Relaxed structures from a DFT study of Zr on C's site at the coherent twin boundary on (111) in C (Fd-3m)

They can include metastable forms and reference structures, such as a clean host or a free molecule. Learned potentials proposed many of the starting structures, and made any amorphous part.

A guest at one site (C431Zr), relaxed in r2SCAN:
432
Lattice="7.5515 -4.3599 0 0 8.7197 0 0 0 37.0507" pbc="T T T"
C 3.767 -2.175 1.486
C 6.29 -2.18 1.498
C 0.001 -0.001 1.511
C 2.52 0.003 1.498
C 5.035 -0.001 1.496
C 1.263 2.18 1.498
C 3.786 2.185 1.486
C 6.295 2.176 1.498
C 0.001 4.349 1.486
C 2.518 4.359 1.496
C 5.033 4.362 1.498
C 1.258 6.535 1.498
C 5.017 -2.897 1.994
C 1.259 -0.727 2.02
C 3.774 -0.724 2.009
C 6.292 -0.731 2.009
C 0.001 1.452 2.02
C 2.536 1.463 1.994
C 5.039 1.453 2.009
C 1.261 3.629 2.009
C 3.779 3.636 2.009
C 6.294 3.633 2.02
C 0.001 5.791 1.994
C 2.514 5.813 2.009
C 4.993 -2.883 3.52
C 2.56 1.477 3.52
C 0.001 5.764 3.52
C 1.28 -0.739 3.57
C 3.777 -0.718 3.553
C 6.286 -0.732 3.553
C 5.043 1.448 3.553
C 0.001 1.476 3.57
C 1.267 3.628 3.553
C 3.777 3.641 3.553
C 6.273 3.621 3.57
C 2.51 5.808 3.553
C 6.207 -3.584 4.05
C 1.346 0.776 4.049
C 0.001 7.166 4.049
C 2.524 -1.457 4.077
C 5.018 -1.437 4.068
C 3.799 0.733 4.068
C 6.288 0.703 4.068
C 0.001 2.913 4.077
C 2.535 2.922 4.068
C 5.029 2.902 4.077
C 1.265 5.063 4.068
C 3.754 5.092 4.068
C 5.927 -3.422 5.556
C 2.512 -1.45 5.62
C 4.993 -1.402 5.629
C 3.843 0.737 5.629
C 6.27 0.663 5.629
C 1.626 0.938 5.556
C 0.001 2.899 5.62
C 5.041 2.909 5.62
C 2.56 2.958 5.629
C 1.284 5.023 5.629
C 3.71 5.096 5.629
C 0.001 6.842 5.556
Zr 0.001 -0.001 5.7
C 3.753 -2.167 6.143
C 6.221 -2.116 6.141
C 2.61 0.03 6.141
C 5.035 -0.001 6.14
C 6.274 2.084 6.141
C 1.332 2.244 6.141
C 3.8 2.193 6.143
C 0.001 4.332 6.143
C 2.518 4.359 6.14
C 4.943 4.39 6.141
C 1.279 6.444 6.141
C 3.767 -2.175 7.691
C 6.28 -2.173 7.691
C 2.532 0.007 7.691
C 5.035 -0.001 7.692
C 1.273 2.187 7.691
C 3.786 2.185 7.691
C 6.294 2.164 7.691
C 0.001 4.348 7.691
C 2.518 4.359 7.692
C 5.022 4.367 7.691
C 1.26 6.524 7.691
C 0.001 -0.001 7.806
C 5.028 -2.903 8.208
C 1.26 -0.728 8.214
C 3.778 -0.724 8.212
C 6.291 -0.728 8.212
C 0.001 1.454 8.214
C 2.525 1.457 8.208
C 5.037 1.45 8.212
C 1.263 3.632 8.212
C 3.775 3.635 8.212
C 6.293 3.632 8.214
C 0.001 5.804 8.208
C 2.516 5.81 8.212
C 5.034 -2.907 9.776
C 1.272 -0.734 9.785
C 3.779 -0.727 9.778
C 6.293 -0.725 9.778
C 0.001 1.467 9.785
C 2.519 1.453 9.776
C 5.034 1.451 9.778
C 1.26 3.634 9.778
C 3.775 3.632 9.778
C 6.282 3.626 9.785
C 0.001 5.812 9.776
C 2.519 5.811 9.778
C 3.777 -2.181 10.294
C 6.293 -2.177 10.297
C 0.001 -0.001 10.295
C 2.521 -0.002 10.297
C 5.035 -0.001 10.295
C 1.26 2.183 10.297
C 3.776 2.179 10.294
C 6.291 2.177 10.297
C 0.001 4.36 10.294
C 2.518 4.359 10.295
C 5.032 4.358 10.297
C 1.262 6.537 10.297
C 3.777 -2.181 11.833
C 6.292 -2.179 11.835
C 0.001 -0.001 11.832
C 2.52 0 11.835
C 5.035 -0.001 11.834
C 1.261 2.18 11.835
C 3.777 2.179 11.833
C 6.294 2.177 11.834
C 0.001 4.359 11.833
C 2.518 4.359 11.834
C 5.033 4.36 11.834
C 1.26 6.537 11.835
C 6.293 -3.634 12.346
C 2.518 -1.454 12.347
C 5.035 -1.454 12.348
C 1.26 0.726 12.346
C 3.777 0.726 12.348
C 6.294 0.725 12.348
C 0.001 2.906 12.347
C 2.519 2.906 12.348
C 5.035 2.906 12.347
C 1.259 5.085 12.348
C 3.776 5.086 12.348
C 0.001 7.265 12.346
C 6.294 -3.634 13.886
C 2.518 -1.454 13.886
C 5.035 -1.454 13.887
C 1.26 0.726 13.886
C 3.777 0.726 13.887
C 6.294 0.726 13.887
C 0.001 2.906 13.886
C 2.518 2.906 13.887
C 5.035 2.906 13.886
C 1.259 5.085 13.887
C 3.776 5.086 13.887
C 0.001 7.266 13.886
C 5.035 -2.907 14.4
C 1.259 -0.727 14.399
C 3.777 -0.727 14.4
C 6.294 -0.727 14.4
C 0.001 1.453 14.399
C 2.518 1.453 14.4
C 5.035 1.453 14.4
C 1.26 3.632 14.4
C 3.777 3.633 14.4
C 6.294 3.633 14.399
C 0.001 5.812 14.4
C 2.518 5.813 14.4
C 5.035 -2.907 15.939
C 1.259 -0.727 15.939
C 3.777 -0.727 15.939
C 6.294 -0.727 15.939
C 0.001 1.453 15.939
C 2.518 1.453 15.939
C 5.035 1.453 15.939
C 1.259 3.632 15.939
C 3.777 3.633 15.939
C 6.294 3.633 15.939
C 0.001 5.812 15.939
C 2.518 5.813 15.939
C 3.777 -2.181 16.452
C 6.294 -2.181 16.452
C 0.001 -0.001 16.452
C 2.518 -0.001 16.452
C 5.035 -0.001 16.452
C 1.259 2.179 16.452
C 3.777 2.179 16.452
C 6.294 2.179 16.452
C 0.001 4.359 16.452
C 2.518 4.359 16.452
C 5.035 4.359 16.452
C 1.259 6.539 16.452
C 3.777 -2.181 17.992
C 6.294 -2.181 17.992
C 0.001 -0.001 17.992
C 2.518 -0.001 17.992
C 5.035 -0.001 17.992
C 1.259 2.179 17.992
C 3.777 2.179 17.992
C 6.294 2.179 17.992
C 0.001 4.359 17.992
C 2.518 4.359 17.992
C 5.035 4.359 17.992
C 1.259 6.539 17.992
C 6.294 -3.634 18.505
C 2.518 -1.454 18.505
C 5.035 -1.454 18.505
C 1.259 0.726 18.505
C 3.777 0.726 18.505
C 6.294 0.726 18.505
C 0.001 2.906 18.505
C 2.518 2.906 18.505
C 5.035 2.906 18.505
C 1.259 5.086 18.505
C 3.777 5.086 18.505
C 0.001 7.266 18.505
C 6.294 -3.634 20.044
C 2.518 -1.454 20.044
C 5.035 -1.454 20.044
C 1.259 0.726 20.044
C 3.777 0.726 20.044
C 6.294 0.726 20.044
C 0.001 2.906 20.044
C 2.518 2.906 20.044
C 5.035 2.906 20.044
C 1.259 5.086 20.044
C 3.777 5.086 20.044
C 0.001 7.266 20.044
C 5.035 -2.907 20.557
C 1.259 -0.727 20.557
C 3.777 -0.727 20.557
C 6.294 -0.727 20.557
C 0.001 1.453 20.557
C 2.518 1.453 20.557
C 5.035 1.453 20.557
C 1.259 3.633 20.557
C 3.777 3.633 20.557
C 6.294 3.633 20.557
C 0.001 5.812 20.557
C 2.518 5.812 20.557
C 5.035 -2.907 22.097
C 1.259 -0.727 22.097
C 3.777 -0.727 22.097
C 6.294 -0.727 22.097
C 0.001 1.453 22.097
C 2.518 1.453 22.097
C 5.035 1.453 22.097
C 1.259 3.633 22.097
C 3.777 3.633 22.097
C 6.294 3.633 22.097
C 0.001 5.812 22.097
C 2.518 5.812 22.097
C 3.777 -2.181 22.61
C 6.294 -2.181 22.61
C 0.001 -0.001 22.61
C 2.518 -0.001 22.61
C 5.035 -0.001 22.61
C 1.259 2.179 22.61
C 3.777 2.179 22.61
C 6.294 2.179 22.61
C 0.001 4.359 22.61
C 2.518 4.359 22.61
C 5.035 4.359 22.61
C 1.259 6.539 22.61
C 3.777 -2.181 24.149
C 6.294 -2.181 24.149
C 0.001 -0.001 24.149
C 2.518 -0.001 24.149
C 5.035 -0.001 24.149
C 1.259 2.179 24.149
C 3.777 2.179 24.149
C 6.294 2.179 24.149
C 0.001 4.359 24.149
C 2.518 4.359 24.149
C 5.035 4.359 24.149
C 1.259 6.539 24.149
C 6.294 -3.634 24.663
C 2.518 -1.454 24.663
C 5.035 -1.454 24.663
C 1.259 0.726 24.663
C 3.777 0.726 24.663
C 6.294 0.726 24.663
C 0.001 2.906 24.663
C 2.518 2.906 24.663
C 5.035 2.906 24.663
C 1.259 5.086 24.663
C 3.777 5.086 24.663
C 0.001 7.266 24.663
C 6.294 -3.634 26.201
C 2.518 -1.454 26.201
C 5.035 -1.454 26.201
C 1.259 0.726 26.201
C 3.777 0.726 26.201
C 6.294 0.726 26.201
C 0.001 2.906 26.201
C 2.518 2.906 26.201
C 5.035 2.906 26.201
C 1.259 5.086 26.201
C 3.777 5.086 26.201
C 0.001 7.266 26.201
C 5.035 -2.907 26.717
C 1.259 -0.727 26.717
C 3.777 -0.727 26.717
C 6.294 -0.727 26.717
C 0.001 1.453 26.717
C 2.518 1.453 26.717
C 5.035 1.453 26.717
C 1.259 3.633 26.717
C 3.777 3.633 26.717
C 6.294 3.633 26.717
C 0.001 5.812 26.717
C 2.518 5.812 26.717
C 5.035 -2.907 28.281
C 1.259 -0.727 28.281
C 3.777 -0.727 28.281
C 6.294 -0.727 28.281
C 0.001 1.453 28.281
C 2.518 1.453 28.281
C 5.035 1.453 28.281
C 1.259 3.633 28.281
C 3.777 3.633 28.281
C 6.294 3.633 28.281
C 0.001 5.812 28.281
C 2.518 5.812 28.281
C 6.294 -3.634 28.798
C 2.518 -1.454 28.798
C 5.035 -1.454 28.798
C 1.259 0.726 28.798
C 3.777 0.726 28.798
C 6.294 0.726 28.798
C 0.001 2.906 28.798
C 2.518 2.906 28.798
C 5.035 2.906 28.798
C 1.259 5.086 28.798
C 3.777 5.086 28.798
C 0.001 7.266 28.798
C 6.294 -3.634 30.336
C 2.518 -1.454 30.336
C 5.035 -1.454 30.336
C 1.259 0.726 30.336
C 3.777 0.726 30.336
C 6.294 0.726 30.336
C 0.001 2.906 30.336
C 2.518 2.906 30.336
C 5.035 2.906 30.336
C 1.259 5.086 30.336
C 3.777 5.086 30.336
C 0.001 7.266 30.336
C 3.777 -2.181 30.849
C 6.294 -2.181 30.849
C 0.001 -0.001 30.849
C 2.518 -0.001 30.849
C 5.035 -0.001 30.849
C 1.259 2.179 30.849
C 3.777 2.179 30.849
C 6.294 2.179 30.849
C 0.001 4.359 30.849
C 2.518 4.359 30.849
C 5.035 4.359 30.849
C 1.259 6.539 30.849
C 3.777 -2.181 32.388
C 6.294 -2.181 32.388
C 0.001 -0.001 32.388
C 2.518 -0.001 32.388
C 5.035 -0.001 32.388
C 1.259 2.179 32.388
C 3.777 2.179 32.388
C 6.294 2.179 32.388
C 0.001 4.359 32.388
C 2.518 4.359 32.388
C 5.035 4.359 32.388
C 1.259 6.539 32.388
C 5.035 -2.907 32.902
C 1.259 -0.727 32.901
C 3.777 -0.727 32.901
C 6.294 -0.727 32.901
C 0.001 1.452 32.901
C 2.518 1.453 32.902
C 5.035 1.453 32.901
C 1.259 3.633 32.901
C 3.777 3.633 32.901
C 6.294 3.633 32.901
C 0.001 5.813 32.902
C 2.518 5.812 32.901
C 5.035 -2.907 34.442
C 1.259 -0.727 34.441
C 3.776 -0.727 34.441
C 6.294 -0.728 34.441
C 0.001 1.452 34.441
C 2.518 1.452 34.442
C 5.035 1.453 34.441
C 1.259 3.632 34.441
C 3.777 3.633 34.441
C 6.294 3.633 34.441
C 0.001 5.813 34.442
C 2.518 5.813 34.441
C 6.294 -3.634 34.955
C 2.517 -1.453 34.953
C 5.035 -1.454 34.954
C 1.259 0.726 34.955
C 3.777 0.726 34.954
C 6.294 0.726 34.954
C 0.001 2.904 34.953
C 2.518 2.906 34.954
C 5.036 2.907 34.953
C 1.259 5.086 34.954
C 3.777 5.086 34.954
C 0.001 7.267 34.955
C 6.294 -3.634 36.496
C 2.516 -1.453 36.491
C 5.034 -1.454 36.493
C 1.259 0.726 36.496
C 3.777 0.727 36.493
C 6.294 0.725 36.493
C 0.001 2.904 36.491
C 2.519 2.906 36.493
C 5.037 2.907 36.491
C 1.259 5.085 36.493
C 3.776 5.086 36.493
C 0.001 7.266 36.496
C 3.772 -2.178 37.002
C 6.294 -2.181 37.007
C 0.001 -0.001 37.014
C 2.517 -0.001 37.007
C 5.035 -0.001 37.007
C 1.259 2.178 37.007
C 3.781 2.182 37.002
C 6.294 2.18 37.007
C 0.001 4.354 37.002
C 2.518 4.359 37.007
C 5.036 4.359 37.007
C 1.259 6.54 37.007

A guest at one site (C431Zr), relaxed in r2SCAN:
432
Lattice="7.5515 -4.3599 0 0 8.7197 0 0 0 37.0507" pbc="T T T"
C 6.257 -2.178 1.451
C 2.507 -0.022 1.46
C 5.019 -0.008 1.485
C 7.533 -0.009 1.483
C 1.235 2.181 1.46
C 3.771 2.176 1.461
C 6.277 2.169 1.486
C 2.503 4.35 1.485
C 7.525 4.344 1.458
C 5.017 4.351 1.486
C 1.243 6.507 1.451
C 3.759 6.528 1.483
C 7.494 -2.893 1.939
C 2.519 1.454 1.944
C 1.242 7.935 1.939
C 3.764 -0.74 1.996
C 6.275 -0.733 1.997
C 5.018 1.444 2
C 7.536 1.44 1.996
C 1.241 3.629 1.996
C 3.76 3.623 2
C 6.274 3.622 1.997
C 2.503 5.8 1.997
C 5.015 5.805 1.996
C 2.499 1.442 3.446
C 7.499 -2.907 3.456
C 3.77 -0.745 3.55
C 7.537 1.448 3.55
C 1.24 3.637 3.55
C 6.277 3.623 3.55
C 5.023 5.802 3.55
C 1.233 7.947 3.456
C 6.282 -0.733 3.553
C 1.176 0.678 3.646
C 5.019 1.445 3.555
C 3.762 3.623 3.555
C 2.507 5.806 3.553
C 5.034 -1.467 4.074
C 7.546 -1.452 4.067
C 3.767 0.695 4.063
C 6.282 0.723 4.073
C 2.486 2.914 4.063
C 5.018 2.896 4.075
C 7.537 2.897 4.058
C 1.247 5.092 4.074
C 3.768 5.078 4.073
C 6.278 5.078 4.058
C 2.516 7.259 4.067
Zr 1.627 0.939 5.467
C 5.053 -1.468 5.631
C 6.297 0.751 5.633
C 5.033 2.905 5.629
C 7.545 2.908 5.629
C 1.256 5.109 5.631
C 3.799 5.077 5.633
C 6.292 5.079 5.629
C 7.516 -1.367 5.655
C 3.853 0.673 5.67
C 2.51 2.999 5.67
C 2.575 7.192 5.655
C 7.527 0.064 6.147
C 6.287 2.178 6.142
C 5.03 4.354 6.142
C 3.819 6.486 6.147
C 6.298 -2.174 6.153
C 5.09 -0.009 6.158
C 3.778 2.181 6.176
C 7.458 4.305 6.189
C 2.538 4.412 6.158
C 1.267 6.541 6.153
C 2.811 -0.248 6.331
C 1.191 2.557 6.331
C 3.805 -2.191 7.716
C 6.304 -2.173 7.704
C 0.005 0.002 7.703
C 5.064 0.001 7.72
C 3.788 2.186 7.712
C 6.302 2.191 7.701
C 0.006 4.39 7.716
C 2.533 4.384 7.72
C 5.049 4.362 7.701
C 1.271 6.545 7.704
C 2.584 -0.045 7.767
C 1.254 2.259 7.766
C 5.052 -2.909 8.226
C 1.277 -0.729 8.23
C 6.313 -0.715 8.231
C 0.008 1.469 8.23
C 2.534 1.463 8.225
C 5.052 1.458 8.226
C 3.789 3.645 8.226
C 6.302 3.638 8.237
C 0.007 5.829 8.226
C 2.538 5.824 8.231
C 3.826 -0.742 8.287
C 1.27 3.683 8.287
C 5.052 -2.905 9.796
C 1.273 -0.723 9.794
C 3.812 -0.731 9.822
C 6.313 -0.719 9.799
C 0.011 1.462 9.794
C 2.533 1.462 9.794
C 5.049 1.459 9.795
C 3.789 3.642 9.795
C 6.301 3.637 9.797
C 1.273 3.666 9.822
C 0.011 5.826 9.796
C 2.534 5.825 9.799
C 3.796 -2.178 10.324
C 6.308 -2.174 10.313
C 0.013 0.007 10.309
C 2.535 0.004 10.313
C 5.057 0.006 10.323
C 1.272 2.192 10.313
C 3.79 2.187 10.309
C 6.305 2.188 10.313
C 0.012 4.376 10.324
C 2.535 4.375 10.323
C 5.048 4.365 10.313
C 1.272 6.549 10.313
C 0.013 0.007 11.847
C 2.53 0.007 11.849
C 1.272 2.187 11.849
C 3.789 2.187 11.848
C 3.791 -2.177 11.856
C 6.306 -2.173 11.85
C 5.052 0.008 11.856
C 6.305 2.187 11.851
C 0.011 4.371 11.856
C 2.534 4.37 11.856
C 5.047 4.366 11.851
C 1.271 6.547 11.85
C 6.306 -3.627 12.362
C 2.53 -1.447 12.363
C 5.048 -1.447 12.366
C 1.271 0.733 12.361
C 3.789 0.734 12.362
C 6.306 0.735 12.369
C 0.012 2.914 12.363
C 2.53 2.914 12.362
C 5.047 2.913 12.363
C 1.271 5.095 12.366
C 3.79 5.092 12.369
C 0.012 7.273 12.362
C 6.304 -3.628 13.9
C 2.528 -1.448 13.9
C 5.046 -1.448 13.902
C 1.269 0.732 13.899
C 3.787 0.733 13.9
C 6.304 0.733 13.904
C 0.011 2.912 13.9
C 2.528 2.912 13.9
C 5.045 2.912 13.901
C 1.27 5.093 13.902
C 3.788 5.092 13.904
C 0.011 7.272 13.9
C 5.046 -2.901 14.414
C 1.269 -0.721 14.412
C 3.786 -0.721 14.413
C 6.304 -0.721 14.414
C 0.011 1.458 14.412
C 2.527 1.459 14.412
C 5.044 1.459 14.414
C 1.269 3.639 14.413
C 3.786 3.638 14.414
C 6.303 3.639 14.412
C 0.011 5.819 14.414
C 2.528 5.819 14.414
C 1.267 -0.722 15.95
C 3.784 -0.722 15.95
C 0.009 1.458 15.95
C 2.526 1.458 15.95
C 1.267 3.637 15.95
C 6.302 3.638 15.95
C 5.044 -2.902 15.951
C 6.302 -0.722 15.951
C 5.043 1.458 15.951
C 3.784 3.637 15.951
C 0.009 5.818 15.951
C 2.526 5.818 15.951
C 3.784 -2.176 16.462
C 6.301 -2.176 16.463
C 0.008 0.004 16.462
C 2.525 0.004 16.462
C 5.042 0.004 16.462
C 1.267 2.184 16.462
C 3.784 2.184 16.463
C 6.301 2.184 16.462
C 0.008 4.364 16.462
C 2.525 4.364 16.462
C 5.043 4.364 16.462
C 1.267 6.544 16.463
C 3.782 -2.177 18
C 6.299 -2.177 18
C 0.006 0.003 17.999
C 2.523 0.003 17.999
C 5.041 0.003 18
C 1.265 2.183 17.999
C 3.782 2.183 18
C 6.299 2.183 18
C 0.006 4.363 18
C 2.523 4.363 18
C 5.041 4.363 18
C 1.265 6.543 18
C 6.299 -3.631 18.512
C 2.523 -1.451 18.512
C 5.04 -1.451 18.512
C 1.264 0.729 18.511
C 3.781 0.729 18.512
C 6.299 0.729 18.512
C 0.006 2.909 18.512
C 2.523 2.909 18.512
C 5.04 2.909 18.512
C 1.264 5.089 18.512
C 3.781 5.089 18.512
C 0.006 7.269 18.512
C 6.297 -3.632 20.049
C 2.521 -1.452 20.049
C 5.038 -1.452 20.049
C 1.262 0.728 20.049
C 3.78 0.728 20.049
C 6.297 0.728 20.049
C 0.004 2.908 20.049
C 2.521 2.908 20.049
C 5.038 2.908 20.049
C 1.262 5.088 20.049
C 3.78 5.088 20.049
C 0.004 7.268 20.049
C 5.038 -2.905 20.561
C 1.262 -0.725 20.561
C 3.779 -0.725 20.561
C 6.296 -0.725 20.561
C 0.003 1.455 20.561
C 2.52 1.455 20.561
C 5.038 1.455 20.561
C 1.262 3.634 20.561
C 3.779 3.634 20.561
C 6.296 3.634 20.561
C 0.003 5.814 20.561
C 2.52 5.814 20.561
C 5.036 -2.906 22.098
C 1.26 -0.726 22.098
C 3.777 -0.726 22.098
C 6.294 -0.726 22.098
C 0.001 1.453 22.098
C 2.519 1.453 22.098
C 5.036 1.453 22.098
C 1.26 3.633 22.098
C 3.777 3.633 22.098
C 6.294 3.633 22.098
C 0.001 5.813 22.098
C 2.519 5.813 22.098
C 3.777 -2.18 22.61
C 6.294 -2.18 22.61
C 0.001 0 22.61
C 2.518 0 22.61
C 5.035 0 22.61
C 1.259 2.18 22.61
C 3.777 2.18 22.61
C 6.294 2.18 22.61
C 0.001 4.36 22.61
C 2.518 4.36 22.61
C 5.035 4.36 22.61
C 1.259 6.54 22.61
C 6.292 -2.181 24.147
C 2.516 -0.001 24.147
C 5.033 -0.001 24.147
C 7.551 -0.001 24.147
C 1.258 2.179 24.147
C 3.775 2.179 24.147
C 6.292 2.179 24.147
C 2.516 4.359 24.147
C 5.033 4.359 24.147
C 7.551 4.359 24.147
C 1.258 6.539 24.147
C 3.775 6.539 24.147
C 5.033 -1.455 24.659
C 7.55 -1.455 24.659
C 1.257 0.725 24.659
C 3.774 0.725 24.659
C 6.291 0.725 24.659
C 2.516 2.905 24.659
C 5.033 2.905 24.659
C 7.55 2.905 24.659
C 1.257 5.085 24.659
C 3.774 5.085 24.659
C 6.291 5.085 24.659
C 2.516 7.265 24.659
C 5.031 -1.456 26.195
C 7.548 -1.456 26.195
C 1.255 0.724 26.195
C 3.772 0.724 26.195
C 6.29 0.724 26.195
C 2.514 2.904 26.195
C 5.031 2.904 26.195
C 7.548 2.904 26.195
C 1.255 5.084 26.195
C 3.772 5.084 26.195
C 6.29 5.084 26.195
C 2.514 7.264 26.195
C 7.548 -2.909 26.711
C 3.772 -0.73 26.711
C 6.289 -0.73 26.711
C 2.513 1.45 26.711
C 5.03 1.45 26.711
C 7.548 1.45 26.711
C 1.255 3.63 26.711
C 3.772 3.63 26.711
C 6.289 3.63 26.711
C 2.513 5.81 26.711
C 5.03 5.81 26.711
C 1.255 7.99 26.711
C 7.545 -2.911 28.272
C 3.77 -0.731 28.272
C 6.287 -0.731 28.272
C 2.511 1.449 28.272
C 5.028 1.449 28.272
C 7.545 1.449 28.272
C 1.253 3.629 28.272
C 3.77 3.629 28.272
C 6.287 3.629 28.272
C 2.511 5.809 28.272
C 5.028 5.809 28.272
C 1.252 7.989 28.272
C 5.028 -1.458 28.788
C 7.545 -1.458 28.788
C 1.252 0.722 28.788
C 3.769 0.722 28.788
C 6.286 0.722 28.788
C 2.511 2.902 28.788
C 5.028 2.902 28.788
C 7.545 2.902 28.788
C 1.252 5.082 28.788
C 3.769 5.082 28.788
C 6.286 5.082 28.788
C 2.51 7.262 28.788
C 5.026 -1.459 30.324
C 7.543 -1.459 30.324
C 1.25 0.721 30.324
C 3.767 0.721 30.324
C 6.284 0.721 30.324
C 2.509 2.901 30.324
C 5.026 2.901 30.324
C 7.543 2.901 30.324
C 1.25 5.081 30.324
C 3.767 5.081 30.324
C 6.284 5.081 30.324
C 2.509 7.261 30.324
C 6.284 -2.186 30.836
C 2.508 -0.006 30.836
C 5.025 -0.006 30.836
C 7.542 -0.006 30.836
C 1.25 2.174 30.836
C 3.767 2.174 30.836
C 6.284 2.174 30.836
C 2.508 4.354 30.836
C 5.025 4.354 30.836
C 7.543 4.354 30.836
C 1.25 6.534 30.836
C 3.767 6.534 30.836
C 6.282 -2.187 32.373
C 2.506 -0.007 32.373
C 5.023 -0.007 32.373
C 7.54 -0.007 32.373
C 1.248 2.173 32.373
C 3.765 2.173 32.374
C 6.282 2.173 32.373
C 2.506 4.353 32.373
C 5.023 4.353 32.373
C 7.541 4.353 32.373
C 1.248 6.533 32.373
C 3.765 6.533 32.373
C 7.54 -2.914 32.886
C 3.764 -0.733 32.884
C 6.281 -0.733 32.885
C 2.506 1.446 32.886
C 5.023 1.446 32.885
C 7.54 1.445 32.885
C 1.247 3.625 32.884
C 3.765 3.626 32.885
C 6.282 3.626 32.885
C 2.506 5.805 32.885
C 5.022 5.806 32.885
C 1.247 7.986 32.886
C 7.537 -2.915 34.423
C 3.762 -0.734 34.42
C 6.278 -0.734 34.422
C 2.505 1.445 34.424
C 5.022 1.446 34.423
C 7.538 1.443 34.422
C 1.245 3.624 34.42
C 3.764 3.626 34.423
C 6.28 3.625 34.421
C 2.504 5.803 34.422
C 5.02 5.806 34.422
C 1.245 7.984 34.423
C 5.017 -1.459 34.932
C 7.536 -1.46 34.933
C 1.245 0.718 34.936
C 3.763 0.719 34.934
C 6.279 0.718 34.937
C 2.505 2.899 34.934
C 5.023 2.899 34.935
C 7.537 2.896 34.934
C 1.245 5.074 34.932
C 3.762 5.078 34.937
C 6.277 5.078 34.934
C 2.504 7.256 34.933
C 5.014 -1.459 36.468
C 7.532 -1.46 36.469
C 1.243 0.717 36.473
C 3.764 0.718 36.472
C 6.278 0.717 36.477
C 2.504 2.899 36.472
C 5.022 2.899 36.472
C 7.535 2.893 36.47
C 1.244 5.071 36.468
C 3.761 5.077 36.477
C 6.273 5.079 36.47
C 2.502 7.252 36.469
C 6.265 -2.182 36.974
C 2.505 -0.014 36.98
C 5.019 -0.008 36.99
C 7.535 -0.01 36.989
C 1.241 2.176 36.98
C 3.768 2.175 36.979
C 6.277 2.169 36.991
C 2.503 4.35 36.99
C 7.531 4.347 36.98
C 5.018 4.351 36.991
C 1.243 6.516 36.974
C 3.759 6.53 36.989
